Relaxed structures from a DFT study of the aqueous cleavage of the Sn-N bond of Sn(OH)3-NHSn(OH)3 (a cluster model of the oxidised surface of a nitride of Sn) by H3PO4; 3 further explicit waters

They can include metastable forms and fragments. Learned potentials proposed many of the starting structures.

The reactants' complex (16 H, 1 N, 13 O, 1 P and 2 Sn atoms, singlet), relaxed in B3LYP-D4 in a continuum of water:
33
pbc="F F F"
O 1.522 3.788 -0.381
Sn 0.704 1.982 -0.19
O 1.789 0.514 0.813
O -0.35 2.432 1.51
N -1.171 1.163 -0.874
Sn -1.955 -0.636 -0.007
O -1.687 -1.566 -1.798
O -3.904 -0.984 0.064
O -2.23 0.709 1.758
O 1.636 -1.767 -0.204
P 1.908 -2.275 -1.618
O 2.3 -1.029 -2.53
O 0.548 -2.856 -2.211
O 2.955 -3.327 -1.779
O 0.638 -0.315 2.999
O 1.493 1.377 -1.959
O -0.714 -1.712 1.105
H 1.267 4.359 0.364
H 1.42 0.291 1.733
H 0.211 2.673 2.265
H -1.887 1.894 -0.762
H -2.391 -2.209 -1.983
H -4.319 -0.549 0.827
H -2.243 0.242 2.611
H 1.798 -0.41 0.317
H -1.483 1.407 1.809
H -0.289 -2.32 -2.03
H 0.05 -0.885 2.437
H 1.192 -0.932 3.502
H 2.234 1.944 -2.23
H -1.093 0.993 -1.884
H 1.933 -0.127 -2.259
H 0.12 -1.874 0.586

The products' complex (16 H, 1 N, 13 O, 1 P and 2 Sn atoms, singlet), relaxed in B3LYP-D4 in a continuum of water:
33
pbc="F F F"
O -0.858 -3.82 1.228
Sn -0.342 -2.016 0.597
O 1.207 -2.56 -0.601
O 0.671 -0.804 1.814
N -1.324 -1.441 -1.228
Sn -0.721 2.272 0.001
O -1.422 2.642 -1.853
O -0.052 1.657 1.999
O -0.578 4.117 0.72
O 0.187 0.355 -2.682
P 1.441 0.853 -1.988
O 2.302 1.829 -2.726
O 2.376 -0.4 -1.604
O 1.023 1.43 -0.564
O 3.281 -0.457 1.084
O -2.052 -1.103 1.636
O -2.331 1.209 0.606
H -1.578 -3.784 1.879
H 1.916 -3.005 -0.109
H 1.629 -0.733 1.555
H -2.25 -1.033 -1.062
H -1.072 1.932 -2.429
H 0.234 0.672 1.982
H 0.712 2.162 2.326
H -0.75 -0.744 -1.781
H -0.752 4.771 0.022
H 1.895 -1.225 -1.286
H 3.602 0.386 1.439
H 3.139 -0.291 0.129
H -2.891 -1.59 1.554
H -1.449 -2.272 -1.817
H -2.218 -0.152 1.277
H -2.976 1.144 -0.119

An intermediate (16 H, 1 N, 13 O, 1 P and 2 Sn atoms, singlet), relaxed in B3LYP-D4 in a continuum of water:
33
pbc="F F F"
O -0.589 -3.994 -0.193
Sn 0.111 -2.154 0.083
O 1.615 -2.27 -1.291
O 1.317 -1.546 1.562
N -0.863 -0.454 -0.694
Sn -0.373 1.63 -0.073
O -0.693 2.077 -2.066
O 0.252 0.861 1.921
O 0.028 3.511 0.55
O 1.519 1.119 -2.967
P 2.513 1.116 -1.727
O 3.564 2.164 -1.827
O 3.197 -0.306 -1.754
O 1.639 1.191 -0.452
O -2.234 0.058 2.668
O -1.398 -2.206 1.696
O -2.301 1.712 0.612
H -0.091 -4.436 -0.901
H 1.349 -2.724 -2.107
H 2.243 -1.525 1.268
H -1.874 -0.563 -0.554
H -0.753 3.036 -2.198
H 0.785 0.013 1.872
H -0.537 0.631 2.469
H 0.615 1.538 -2.744
H 0.952 3.738 0.362
H 2.559 -1.085 -1.585
H -2.887 0.126 3.38
H -2.485 0.704 1.947
H -1.76 -1.341 2.08
H -0.721 -0.466 -1.711
H -2.164 -2.773 1.505
H -2.534 2.619 0.868

A reactant or product on its own (5 H, 7 O, 1 P and 1 Sn atoms, singlet), relaxed in B3LYP-D4 in a continuum of water:
14
pbc="F F F"
O -2.671 -0.089 -1.888
P -1.281 -0.158 -1.401
O -0.726 -1.633 -1.359
O -0.22 0.56 -2.352
O -1.098 0.465 0.023
Sn 0.472 0.315 1.285
O -0.209 0.433 3.116
O 1.69 1.839 1.102
O 1.065 -1.472 0.646
H 0.041 -1.76 -0.735
H -0.4 1.5 -2.529
H -0.768 -0.331 3.344
H 2.075 1.879 0.208
H 2.03 -1.547 0.54
